Relaxed structures from a DFT study of interstitial H near the interface of amorphous HfO2 on amorphous SiO2

They can include metastable forms and reference structures, such as a clean host or a free molecule. Learned potentials proposed many of the starting structures, and made any amorphous part.

A periodic cell (HHf40O150Si35, charge -1), relaxed in r2SCAN:
226
Lattice="11 0 0 0 11 0 0 0 24.3671" pbc="T T T"
O 7.105 3.665 0.104
Hf 3.275 10.762 0.138
Si 8.061 2.34 0.19
Hf 8.083 7.3 0.17
O 0.794 8.611 0.431
O 1.391 3.128 0.613
O 1.44 0.366 0.885
O 7.056 1.222 0.892
Hf 4.351 7.611 0.907
O 9.409 2.736 1.058
Hf 10.734 4.549 1.151
Hf 10.784 10.229 1.167
O 6.282 7.995 1.27
O 8.807 5.72 1.381
O 9.038 8.67 1.424
Hf 7.28 10.05 1.48
O 3.856 0.9 1.814
O 9.104 0.139 1.925
O 3.361 9.218 1.859
Hf 2.057 1.86 2.274
O 0.693 5.87 2.296
O 3.499 6.677 2.482
Hf 5.699 1.931 2.593
O 4.37 3.419 2.577
O 5.774 10.766 2.805
O 7.444 2.965 2.892
O 0.245 9.075 2.889
H 1.94 10.935 2.989
O 0.257 1.365 3.13
Hf 9.317 1.863 3.112
Hf 7.944 4.924 3.095
O 9.866 4.106 3.209
Hf 1.709 7.627 3.213
O 1.531 3.478 3.438
O 7.629 9.289 3.36
O 6.031 5.564 3.51
Hf 9.403 8.36 3.487
Hf 3.638 10.456 3.476
Hf 4.073 5.064 3.701
O 8.356 6.705 4.138
O 2.976 1.383 4.29
Hf 0.429 5.011 4.347
O 8.296 0.613 4.356
O 10.975 7.133 4.476
O 2.79 8.752 4.484
O 5.718 1.586 4.571
O 2.254 5.975 4.595
Hf 6.615 10.325 4.798
Hf 1.187 2.046 5.146
O 10.037 2.375 5.21
O 7.642 4.479 5.306
O 6.128 8.35 5.332
O 4.612 10.342 5.259
O 3.987 3.879 5.413
Hf 6.63 6.408 5.424
O 9.397 9.074 5.409
O 4.587 6.337 5.575
O 0.352 0.207 5.779
O 1.327 3.941 5.874
Hf 4.414 1.969 6.041
O 10.176 5.309 6.017
Hf 9.259 0.366 6.119
Hf 4.152 8.457 6.149
Hf 9.928 7.315 6.334
Hf 9.008 3.672 6.492
Hf 2.824 5.197 6.637
O 7.324 10.691 6.659
O 2.437 1.697 6.755
O 7.985 6.779 6.975
O 8.387 1.869 7.144
O 0.535 8.08 7.221
O 2.847 9.826 7.287
Hf 0.894 10.108 7.329
O 4.91 0.592 7.504
O 5.862 2.852 7.487
O 3.17 7.088 7.463
O 9.838 10.378 7.822
O 5.121 8.774 7.91
O 0.034 3.047 8.049
O 1.225 5.571 8.016
O 3.343 3.849 8.097
Hf 6.783 1.022 8.192
O 5.666 5.773 8.291
O 8.793 4.305 8.399
Hf 1.849 2.321 8.593
O 0.976 0.458 8.822
Hf 7.706 6.046 8.906
Hf 1.738 7.382 8.941
Hf 4.048 10.438 8.945
Hf 5.155 3.9 9.103
O 9.7 6.578 9.146
Hf 10.782 4.686 9.188
Hf 4.849 7.437 9.357
O 3.419 1.383 9.526
O 8.454 1.128 9.64
O 3.171 8.696 9.629
O 6.109 10.486 9.565
O 0.424 8.923 9.659
O 6.905 7.62 9.824
Hf 10.121 10.831 9.789
O 6.007 2.192 10.028
O 3.369 6.179 10.009
O 6.92 4.584 10.156
O 1.361 3.586 10.328
O 0.852 6.209 10.521
Hf 7.99 2.899 10.593
O 9.032 9.316 10.675
O 4.021 3.793 10.937
O 9.807 3.776 10.874
Hf 10.319 7.66 10.867
Hf 7.028 9.397 10.972
O 10.782 0.985 11.208
O 5.089 8.414 11.305
O 3.929 10.711 11.313
Hf 4.185 1.799 11.413
Hf 2.527 5.117 11.463
Hf 0.221 2.717 11.914
O 8.879 6.64 11.887
Si 4.157 9.398 12.219
O 7.257 10.908 12.196
O 2.364 2.007 12.354
O 7.881 2.434 12.469
O 0.299 7.873 12.551
O 5.424 1.682 12.927
O 0.991 4.429 13.008
O 3.448 5.937 13.037
O 7.194 8.229 12.991
O 2.866 8.772 12.97
Si 6.967 1.226 13.071
Si 8.324 7.069 13.315
O 5.151 9.779 13.479
Si 1.832 1.512 13.841
O 0.31 2 13.804
O 1.953 10.937 13.975
Si 10.998 7.647 14.105
O 7.657 5.872 14.173
Si 6.121 8.699 14.175
O 9.628 4.201 14.269
O 9.392 7.817 14.287
Si 2.235 9.414 14.333
Si 4.287 6.063 14.396
Si 0.217 4.632 14.457
O 5.321 7.337 14.468
O 7.365 0.946 14.615
O 5.04 4.632 14.623
O 0.388 6.214 14.712
O 2.793 2.212 14.915
O 0.88 8.745 14.886
Si 8.374 4.783 15.141
O 7.031 9.405 15.32
O 3.3 9.322 15.542
O 7.203 3.821 15.756
O 0.69 3.941 15.842
O 3.429 6.288 15.775
Si 7.671 10.868 15.753
Si 5.585 3.918 15.977
O 9.247 10.951 16.161
O 4.942 2.455 16.297
Si 3.384 2.02 16.403
O 9.115 5.47 16.4
O 0.319 1.468 16.849
O 3.062 0.535 16.928
Si 3.356 9.96 17.018
O 6.956 0.272 17.14
Si 0.891 2.987 17.124
O 5.051 4.825 17.234
Si 4.158 6.193 17.225
Si 10.01 0.672 17.409
O 2.494 2.96 17.385
O 5.248 7.359 17.498
O 4.832 9.88 17.567
Si 8.914 5.73 17.97
O 2.425 9.097 18.013
O 9.159 1.819 18.213
O 7.582 6.552 18.173
Si 6.181 10.37 18.21
O 3.041 6.456 18.369
O 0.152 3.499 18.48
O 10.168 6.57 18.516
O 10.329 10.539 18.526
Si 6.404 7.497 18.62
O 6.967 9.014 18.622
O 8.695 4.345 18.762
Si 9.678 3.11 19.056
Si 2.595 7.871 19.069
O 5.92 0.25 19.52
O 1.187 7.637 19.754
Si 10.652 7.231 19.902
O 5.899 7.033 20.087
Si 9.873 10.205 20.053
O 3.657 8.323 20.22
O 9.843 8.598 20.244
O 8.398 10.775 20.377
Si 6.99 0.492 20.696
O 9.651 2.861 20.666
O 7.178 2.079 20.827
O 10.919 10.941 21.044
O 10.459 6.131 21.084
Si 4.726 7.483 21.115
Si 8.349 2.839 21.637
O 3.942 6.202 21.708
O 7.805 4.309 22.021
O 6.347 10.912 22.044
O 5.433 8.43 22.242
Si 0.399 0.255 22.557
O 0.93 1.804 22.649
O 1.099 7.381 22.552
O 5.214 4.181 22.741
Si 10.719 6.478 22.656
O 2.61 4.042 22.801
O 1.692 10.179 22.812
Si 3.872 5.089 22.911
O 8.576 2.027 23.036
Si 6.143 9.667 23.023
Si 6.704 4.603 23.19
O 9.489 7.341 23.194
Si 1.627 8.601 23.439
Si 2.054 2.662 23.495
O 6.771 6.139 23.595
O 3.263 1.599 23.696
O 10.883 5.221 23.676
O 10.323 10.81 23.651
O 3.209 8.591 23.792
O 7.521 9.278 23.783
O 3.917 5.923 24.287
O 5.255 10.18 24.296

A periodic cell (HHf40O150Si35, net moment 1 μB), relaxed in r2SCAN:
226
Lattice="11 0 0 0 11 0 0 0 24.3671" pbc="T T T"
O 7.254 3.858 0.126
Hf 8.027 7.477 0.137
Si 8.149 2.493 0.216
Hf 3.343 10.811 0.241
O 1.489 3.105 0.452
O 0.949 8.713 0.631
O 7.139 1.38 0.922
Hf 4.346 7.622 0.929
O 9.486 2.883 1.097
O 1.598 0.401 1.25
O 6.221 8.13 1.15
Hf 10.815 10.36 1.22
Hf 0.097 4.447 1.299
O 9.137 8.915 1.253
Hf 7.33 10.226 1.418
O 3.98 0.967 1.878
O 8.501 6.417 1.871
O 3.45 9.321 1.942
O 9.161 0.291 1.954
Hf 2.252 2.179 2.237
O 0.457 6.23 2.278
O 4.197 3.383 2.55
O 3.402 6.756 2.485
Hf 5.708 1.998 2.72
O 1.605 4.075 2.822
O 5.9 10.841 2.894
O 7.438 3.062 2.988
O 0.13 9.267 3.025
O 0.304 1.829 3.079
Hf 9.263 1.978 3.122
O 7.59 9.107 3.136
O 9.835 4.253 3.196
Hf 1.631 7.766 3.171
Hf 9.286 8.084 3.182
Hf 7.861 5.073 3.282
Hf 3.781 10.536 3.531
Hf 3.923 5.105 3.647
O 5.921 5.487 3.65
O 2.556 1.087 4.029
O 8.164 0.606 4.297
Hf 0.333 5.179 4.302
H 0.203 10.161 4.347
O 8.325 6.67 4.475
O 10.895 7.256 4.453
O 2.711 8.896 4.5
O 5.303 1.725 4.613
O 2.152 6.102 4.614
Hf 6.803 9.969 4.794
Hf 0.98 1.887 5.158
O 9.907 2.279 5.197
O 9.02 9.091 5.237
O 4.799 10.144 5.179
O 0.21 10.769 5.164
O 3.799 3.888 5.294
O 6.138 8.099 5.421
O 7.622 4.421 5.476
O 1.24 3.849 5.559
O 4.425 6.278 5.582
Hf 6.496 6.168 5.808
O 10.156 5.362 6.019
Hf 9.13 0.367 6.063
Hf 4.118 8.375 6.1
Hf 9.731 7.425 6.18
Hf 4.38 2.197 6.317
Hf 9.104 3.649 6.584
Hf 2.717 5.193 6.553
O 2.362 1.516 6.668
O 7.282 10.659 6.671
O 8.305 1.875 7.14
O 8.02 6.815 7.117
O 0.411 8.195 7.087
Hf 0.878 10.251 7.08
O 2.758 9.687 7.337
O 4.842 0.548 7.496
O 3.166 7.02 7.471
O 5.835 2.888 7.555
O 9.873 10.343 7.679
O 0.042 3.114 7.931
O 3.336 3.678 7.896
O 1.191 5.584 7.934
O 5.068 8.747 7.862
O 5.822 5.749 8.015
Hf 6.719 0.984 8.196
O 8.803 4.243 8.495
Hf 1.798 2.229 8.552
O 0.913 0.429 8.721
Hf 1.601 7.5 8.701
Hf 4.005 10.334 8.935
Hf 7.78 6.035 8.976
Hf 5.081 3.99 9.219
Hf 10.831 4.668 9.216
O 9.769 6.501 9.275
Hf 4.85 7.361 9.299
O 3.347 1.285 9.492
O 8.412 1.08 9.595
O 3.147 8.486 9.642
O 6.057 10.441 9.566
O 0.387 8.949 9.652
Hf 10.101 10.746 9.693
O 6.88 7.583 9.798
O 3.824 5.741 9.908
O 5.956 2.191 10.012
O 6.841 4.599 10.157
O 1.373 3.54 10.257
O 1.073 6.27 10.428
Hf 7.989 2.886 10.507
O 9.025 9.233 10.628
O 9.838 3.708 10.86
Hf 10.407 7.652 10.914
O 3.963 3.617 11.004
Hf 7.024 9.343 10.967
O 10.785 0.918 11.085
O 5.084 8.318 11.269
O 3.855 10.574 11.255
Hf 4.187 1.653 11.386
Hf 2.584 5.07 11.422
Hf 0.246 2.609 11.881
O 8.963 6.611 11.916
O 7.325 10.877 12.131
Si 4.155 9.293 12.193
O 2.346 1.857 12.317
O 7.874 2.418 12.377
O 0.386 7.846 12.586
O 5.443 1.574 12.885
Si 7.009 1.188 13.006
O 1.007 4.35 12.95
O 3.462 5.897 12.99
O 7.255 8.203 12.963
O 2.925 8.679 13.039
Si 8.392 7.059 13.335
O 5.204 9.743 13.384
Si 1.833 1.41 13.825
O 0.303 1.89 13.756
O 1.97 10.842 14.019
Si 0.069 7.599 14.139
Si 6.152 8.668 14.123
O 7.706 5.891 14.212
O 9.631 4.174 14.258
O 9.464 7.814 14.299
Si 0.232 4.562 14.409
Si 4.307 6.042 14.355
O 5.34 7.311 14.38
Si 2.317 9.338 14.405
O 7.462 0.916 14.534
O 5.063 4.619 14.587
O 0.427 6.135 14.682
O 2.789 2.154 14.873
O 0.98 8.639 14.963
Si 8.406 4.773 15.164
O 7.035 9.378 15.275
O 3.408 9.297 15.6
O 7.221 3.813 15.746
O 3.472 6.301 15.741
Si 7.642 10.853 15.713
O 0.695 3.84 15.776
Si 5.602 3.919 15.954
O 4.939 2.467 16.255
O 9.177 10.891 16.25
Si 3.394 2.002 16.364
O 9.147 5.438 16.439
O 3.12 0.516 16.907
O 0.298 1.396 16.853
O 6.761 0.299 16.983
Si 0.881 2.921 17.085
Si 3.365 9.944 17.084
O 5.078 4.837 17.205
Si 4.228 6.231 17.185
O 2.483 2.916 17.347
O 5.366 7.367 17.401
Si 10.004 0.604 17.456
O 4.75 9.838 17.841
Si 8.94 5.678 18.018
O 2.348 9.098 18.014
O 7.656 6.567 18.247
Si 6.187 10.406 18.18
O 9.165 1.742 18.284
O 0.138 3.47 18.421
O 3.142 6.523 18.35
O 7.072 9.079 18.48
O 10.216 6.436 18.633
Si 6.481 7.569 18.561
O 10.354 10.473 18.567
O 8.669 4.272 18.763
Si 9.695 3.072 19.059
Si 2.602 7.888 19.078
O 6.079 0.329 19.475
O 1.231 7.555 19.799
Si 10.702 7.147 19.992
O 5.928 7.216 20.044
Si 9.922 10.127 20.097
O 3.628 8.386 20.244
O 9.88 8.521 20.292
O 8.475 10.734 20.482
Si 7.095 0.542 20.691
O 9.765 2.887 20.68
O 7.316 2.123 20.819
Si 4.76 7.597 21.098
O 0.011 10.829 21.078
O 10.567 6.1 21.232
Si 8.459 2.899 21.646
O 4.059 6.275 21.714
O 6.346 0.038 22.016
O 7.912 4.377 21.993
O 5.429 8.565 22.236
Si 0.503 0.284 22.539
O 1.082 1.812 22.499
O 2.747 4.058 22.707
O 5.333 4.23 22.735
O 1.149 7.432 22.712
Si 10.802 6.47 22.802
Si 3.986 5.132 22.881
O 1.763 10.223 22.944
Si 6.136 9.808 23.002
O 8.656 2.13 23.073
Si 6.817 4.701 23.153
O 9.558 7.322 23.313
Si 2.18 2.673 23.361
O 6.845 6.248 23.506
Si 1.69 8.651 23.575
O 3.333 1.601 23.716
O 7.538 9.423 23.739
O 10.462 10.986 23.714
O 10.997 5.246 23.855
O 3.286 8.644 23.869
O 3.977 5.922 24.292
O 5.32 10.371 24.303

A periodic cell (HHf40O150Si35, charge -1), relaxed in r2SCAN:
226
Lattice="11 0 0 0 11 0 0 0 24.3671" pbc="T T T"
O 7.277 3.872 0.057
Hf 8.024 7.463 0.128
Si 8.105 2.462 0.165
Hf 3.426 10.759 0.241
O 1.534 3.188 0.475
O 7.048 1.392 0.799
Hf 4.394 7.541 0.898
O 0.942 8.615 0.925
O 9.435 2.809 1.079
O 6.253 8.091 1.091
O 1.74 0.404 1.234
Hf 10.973 4.325 1.236
O 9.046 8.876 1.298
Hf 7.296 10.229 1.375
Hf 10.895 10.476 1.701
O 8.969 0.277 1.943
O 4.037 0.904 1.89
O 8.471 6.354 1.871
O 3.729 9.294 1.869
Hf 2.397 2.154 2.12
O 0.671 5.893 2.22
O 3.427 6.665 2.432
O 4.116 3.408 2.545
Hf 5.668 1.946 2.739
O 6.051 10.975 2.826
O 7.369 3.066 2.933
O 0.082 1.231 3.025
Hf 9.166 1.905 3.125
Hf 1.624 7.653 3.089
O 1.26 3.501 3.152
O 9.771 4.206 3.156
Hf 9.029 8.107 3.196
O 7.371 9.09 3.208
H 10.211 9.53 3.235
O 1.331 9.676 3.172
Hf 7.858 5.02 3.291
Hf 3.226 10.294 3.508
Hf 4 5.131 3.705
O 5.944 5.541 3.661
O 2.584 1.206 3.97
O 10.842 7.241 4.212
Hf 0.332 5.059 4.282
O 8.118 0.614 4.35
O 8.239 6.663 4.519
O 2.871 8.435 4.513
O 2.154 5.931 4.563
O 5.443 1.724 4.688
Hf 6.553 10.15 4.735
Hf 1.01 1.944 4.978
O 9.922 2.336 5.136
O 4.542 10.182 5.062
O 3.806 3.847 5.301
O 9.074 9.099 5.29
O 7.591 4.407 5.502
O 6.088 8.186 5.461
O 4.456 6.226 5.615
O 0.223 0.155 5.73
O 1.211 3.846 5.7
Hf 6.522 6.23 5.798
O 10.134 5.336 5.948
Hf 9.113 0.259 6.042
Hf 9.728 7.388 6.096
Hf 4.121 8.355 6.115
Hf 4.385 2.161 6.298
O 2.342 1.619 6.618
Hf 9.085 3.607 6.571
Hf 2.702 5.138 6.551
O 7.179 10.662 6.637
O 8.348 1.811 7.131
O 8.052 6.826 7.129
O 0.395 8.033 7.076
Hf 0.755 10.063 7.278
O 2.71 9.681 7.364
O 4.813 0.525 7.516
O 3.14 6.991 7.451
O 5.845 2.852 7.578
O 9.718 10.274 7.773
O 3.365 3.681 7.928
O 5.057 8.736 7.936
O 10.991 3.06 7.971
O 1.201 5.501 7.992
O 5.83 5.759 8.052
Hf 6.716 0.959 8.174
Hf 1.799 2.219 8.49
O 8.782 4.226 8.494
O 0.804 0.465 8.725
Hf 1.631 7.404 8.733
Hf 3.986 10.3 8.941
Hf 7.787 6.023 8.971
Hf 5.076 3.983 9.213
Hf 10.807 4.617 9.237
O 9.767 6.455 9.334
Hf 4.871 7.341 9.338
O 3.288 1.243 9.505
O 0.393 8.929 9.549
O 8.388 1.108 9.623
O 6.07 10.446 9.586
O 3.145 8.441 9.675
Hf 10.017 10.798 9.734
O 6.906 7.567 9.836
O 3.797 5.734 9.911
O 5.928 2.186 10.043
O 6.836 4.604 10.182
O 1.365 3.517 10.268
Hf 7.953 2.9 10.544
O 1.079 6.265 10.478
O 9.035 9.232 10.654
O 9.825 3.667 10.889
Hf 10.421 7.669 10.901
O 3.963 3.604 11.007
Hf 7.024 9.338 10.97
O 10.756 0.864 11.183
O 5.101 8.306 11.299
O 3.867 10.555 11.271
Hf 4.205 1.637 11.368
Hf 2.577 5.043 11.424
Hf 0.261 2.58 11.88
O 9.024 6.615 11.96
O 7.34 10.868 12.145
Si 4.171 9.285 12.214
O 2.361 1.845 12.322
O 7.833 2.425 12.414
O 0.379 7.935 12.584
O 5.43 1.527 12.91
O 1.01 4.336 12.947
Si 7.003 1.166 13.029
O 3.47 5.883 12.988
O 7.272 8.194 12.975
O 2.941 8.671 13.061
Si 8.423 7.072 13.359
O 5.22 9.731 13.409
Si 1.855 1.414 13.831
O 0.327 1.898 13.778
O 1.989 10.846 14.043
Si 0.079 7.627 14.128
Si 6.171 8.652 14.136
O 7.731 5.907 14.239
O 9.633 4.165 14.271
Si 4.311 6.034 14.349
O 9.479 7.842 14.329
Si 0.234 4.563 14.395
O 5.351 7.298 14.389
Si 2.333 9.339 14.419
O 7.512 0.88 14.545
O 5.072 4.615 14.597
O 0.424 6.144 14.632
O 2.811 2.167 14.877
O 1.002 8.633 14.983
Si 8.423 4.778 15.182
O 7.061 9.348 15.294
O 3.425 9.302 15.615
O 3.463 6.298 15.728
Si 7.664 10.825 15.738
O 7.228 3.831 15.774
O 0.711 3.862 15.77
Si 5.607 3.932 15.972
O 4.942 2.482 16.286
Si 3.395 2.015 16.373
O 9.177 10.847 16.357
O 9.186 5.432 16.451
O 3.106 0.528 16.907
O 0.286 1.414 16.87
O 6.728 0.288 16.959
Si 0.875 2.941 17.079
Si 3.35 9.957 17.091
O 5.072 4.859 17.212
Si 4.204 6.243 17.178
O 2.476 2.928 17.353
O 5.324 7.392 17.407
Si 10.011 0.625 17.524
O 4.718 9.859 17.875
Si 8.94 5.716 18.018
O 2.32 9.107 18.003
O 7.642 6.606 18.168
Si 6.161 10.428 18.181
O 9.135 1.793 18.262
O 3.094 6.524 18.324
O 0.123 3.51 18.401
O 7.034 9.098 18.501
O 10.197 6.491 18.648
Si 6.46 7.579 18.551
O 10.431 10.6 18.719
O 8.66 4.324 18.785
Si 9.683 3.111 19.047
Si 2.586 7.895 19.064
O 6.061 0.401 19.435
O 1.229 7.59 19.82
O 5.933 7.18 20.029
Si 10.698 7.186 20.014
O 3.646 8.376 20.199
Si 9.914 10.172 20.214
O 9.876 8.556 20.312
O 8.431 10.753 20.449
Si 7.065 0.574 20.668
O 9.776 2.89 20.655
O 7.307 2.149 20.809
Si 4.749 7.566 21.073
O 10.599 6.117 21.232
O 10.86 10.802 21.366
Si 8.472 2.91 21.625
O 4.028 6.242 21.658
O 7.938 4.396 21.946
O 6.301 0.015 21.954
O 5.389 8.541 22.211
O 1.053 1.751 22.649
O 5.354 4.213 22.641
O 2.747 4.01 22.65
Si 0.419 0.239 22.824
Si 3.991 5.088 22.821
Si 10.753 6.435 22.825
O 1.11 7.367 22.916
Si 6.165 9.769 22.942
O 8.678 2.121 23.032
Si 6.825 4.711 23.096
O 1.675 10.142 23.134
O 9.529 7.334 23.269
Si 2.197 2.658 23.383
O 6.823 6.256 23.448
O 7.568 9.371 23.634
O 3.372 1.635 23.786
O 10.817 5.145 23.815
Si 1.611 8.589 23.815
O 3.237 8.575 23.933
O 10.492 0.005 24.091
O 3.993 5.849 24.237
O 5.377 10.348 24.244

A periodic cell (HHf40O150Si35, charge +1), relaxed in HSE06:
226
Lattice="11 0 0 0 11 0 0 0 24.3671" pbc="T T T"
O 7.165 3.826 0.108
Si 8.026 2.447 0.184
Hf 8.043 7.47 0.173
Hf 3.374 10.761 0.174
O 1.434 3.171 0.466
O 0.915 8.736 0.831
O 6.993 1.373 0.897
Hf 4.379 7.594 0.871
O 9.372 2.819 1.064
O 1.688 0.34 1.185
Hf 10.911 4.372 1.171
O 6.247 8.122 1.152
O 9.14 8.916 1.325
Hf 7.239 10.188 1.415
Hf 10.781 10.565 1.377
O 4.026 0.924 1.834
O 8.948 0.27 1.92
O 8.563 6.398 1.916
O 3.543 9.301 1.87
Hf 2.309 2.086 2.088
O 0.744 5.851 2.205
O 3.47 6.721 2.449
O 4.128 3.398 2.52
Hf 5.662 2.002 2.697
O 0.106 1.301 2.847
O 5.874 10.851 2.92
O 7.382 3.064 2.982
Hf 9.193 1.924 3.108
O 9.813 4.19 3.134
Hf 1.68 7.624 3.112
Hf 9.185 8.111 3.218
O 7.491 9.097 3.183
O 0.152 9.352 3.152
O 1.373 3.445 3.265
Hf 7.892 5.034 3.341
Hf 3.776 10.479 3.471
Hf 4.024 5.12 3.69
O 5.971 5.51 3.68
O 2.52 1.008 3.888
H 0.193 9.844 3.991
O 10.884 7.133 4.233
O 8.156 0.595 4.324
Hf 0.375 5.034 4.272
O 2.72 8.79 4.396
O 2.18 6.013 4.522
O 8.285 6.701 4.506
O 5.27 1.721 4.599
Hf 6.723 10.013 4.816
Hf 1.086 1.965 4.957
O 9.996 2.315 5.128
O 9.176 9.09 5.185
O 4.729 10.134 5.167
O 3.825 3.888 5.293
O 7.67 4.435 5.476
O 6.133 8.129 5.47
O 0.262 0.093 5.578
O 4.445 6.276 5.58
O 1.251 3.883 5.719
Hf 6.526 6.2 5.838
O 10.176 5.338 5.941
Hf 9.162 0.343 6.045
Hf 9.753 7.348 6.111
Hf 4.099 8.366 6.111
Hf 4.405 2.208 6.329
O 2.365 1.647 6.58
Hf 9.159 3.626 6.6
Hf 2.717 5.155 6.568
O 7.286 10.657 6.655
O 0.417 8.053 7.05
O 8.36 1.854 7.106
O 8.081 6.829 7.126
Hf 0.805 10.075 7.199
O 2.753 9.709 7.311
O 3.105 7.021 7.41
O 4.856 0.556 7.496
O 5.88 2.884 7.559
O 9.787 10.316 7.707
O 3.394 3.685 7.902
O 5.05 8.726 7.868
O 10.996 3.086 7.954
O 1.221 5.511 7.997
O 5.86 5.776 8.02
Hf 6.738 0.985 8.192
Hf 1.805 2.243 8.498
O 8.813 4.271 8.474
O 0.843 0.478 8.639
Hf 1.629 7.42 8.743
Hf 4.011 10.326 8.921
Hf 7.812 6.05 8.99
Hf 5.104 3.999 9.221
Hf 10.825 4.64 9.253
O 9.797 6.481 9.317
Hf 4.883 7.366 9.332
O 3.303 1.258 9.475
O 0.402 8.947 9.531
O 8.411 1.119 9.595
O 3.161 8.468 9.626
O 6.071 10.443 9.551
Hf 10.062 10.806 9.694
O 6.906 7.599 9.806
O 3.833 5.752 9.899
O 5.954 2.198 10.008
O 6.862 4.615 10.162
O 1.376 3.526 10.251
O 1.095 6.277 10.473
Hf 7.964 2.897 10.555
O 9.048 9.269 10.625
O 9.833 3.675 10.871
Hf 10.419 7.698 10.905
O 3.972 3.616 10.979
Hf 7.036 9.358 10.976
O 10.816 0.902 11.095
O 3.871 10.568 11.239
O 5.1 8.333 11.267
Hf 4.175 1.647 11.374
Hf 2.598 5.061 11.439
Hf 0.268 2.597 11.889
O 8.993 6.653 11.907
O 7.335 10.902 12.117
Si 4.17 9.302 12.197
O 2.359 1.87 12.331
O 7.837 2.436 12.413
O 0.376 7.924 12.576
O 5.425 1.554 12.872
O 1.018 4.345 12.947
Si 6.99 1.185 13.021
O 3.487 5.891 12.989
O 7.271 8.215 12.956
O 2.94 8.693 13.039
Si 8.411 7.074 13.33
O 5.227 9.745 13.377
Si 1.843 1.419 13.839
O 0.317 1.901 13.762
O 1.967 10.85 13.997
Si 0.074 7.628 14.124
Si 6.17 8.672 14.123
O 7.728 5.894 14.182
O 9.643 4.183 14.272
O 9.472 7.828 14.298
Si 0.242 4.575 14.408
Si 4.327 6.048 14.358
O 5.359 7.317 14.369
Si 2.317 9.354 14.399
O 7.455 0.902 14.537
O 5.076 4.628 14.595
O 0.438 6.154 14.628
O 2.795 2.152 14.891
O 0.987 8.649 14.959
Si 8.414 4.791 15.162
O 7.055 9.376 15.272
O 3.397 9.334 15.596
O 3.494 6.319 15.738
Si 7.65 10.85 15.724
O 7.227 3.841 15.752
O 0.709 3.88 15.785
Si 5.608 3.933 15.965
O 4.941 2.484 16.264
O 9.178 10.905 16.277
Si 3.398 2.02 16.383
O 9.143 5.479 16.429
O 0.291 1.438 16.845
O 3.122 0.54 16.936
O 6.753 0.288 16.98
Si 0.885 2.953 17.092
Si 3.35 9.966 17.082
O 5.073 4.843 17.212
Si 4.235 6.242 17.187
O 2.484 2.939 17.354
O 5.386 7.357 17.412
Si 10.006 0.649 17.463
O 4.741 9.824 17.817
Si 8.964 5.72 18.008
O 2.332 9.122 18.011
Si 6.163 10.406 18.173
O 9.153 1.791 18.264
O 3.139 6.552 18.336
O 7.693 6.612 18.271
O 0.147 3.483 18.438
O 7.048 9.093 18.509
O 10.251 6.478 18.601
Si 6.487 7.575 18.574
O 10.391 10.563 18.608
O 8.696 4.323 18.762
Si 9.692 3.103 19.057
Si 2.606 7.914 19.067
O 6.034 0.345 19.455
O 1.252 7.586 19.823
Si 10.714 7.196 19.961
O 5.931 7.204 20.052
Si 9.91 10.171 20.107
O 3.648 8.411 20.219
O 9.889 8.564 20.255
O 8.45 10.767 20.441
Si 7.059 0.547 20.658
O 9.714 2.89 20.678
O 7.251 2.129 20.81
Si 4.746 7.589 21.075
O 10.558 6.154 21.203
O 10.931 10.836 21.184
Si 8.4 2.897 21.631
O 4.006 6.279 21.67
O 7.882 4.379 22
O 6.336 10.982 21.975
O 5.408 8.512 22.26
O 1.075 1.803 22.541
Si 0.456 0.289 22.624
O 2.708 4.069 22.694
O 5.305 4.257 22.676
Si 3.956 5.142 22.832
Si 10.7 6.494 22.777
O 1.069 7.401 22.882
Si 6.165 9.758 22.967
O 1.677 10.188 23.035
O 8.562 2.102 23.052
Si 6.78 4.702 23.147
O 9.488 7.395 23.251
Si 2.156 2.701 23.366
O 6.843 6.229 23.576
Si 1.59 8.637 23.732
O 7.548 9.393 23.734
O 3.3 1.669 23.825
O 10.75 5.215 23.796
O 10.454 0.085 23.851
O 3.209 8.617 23.894
O 3.961 5.913 24.246
O 5.337 10.32 24.264
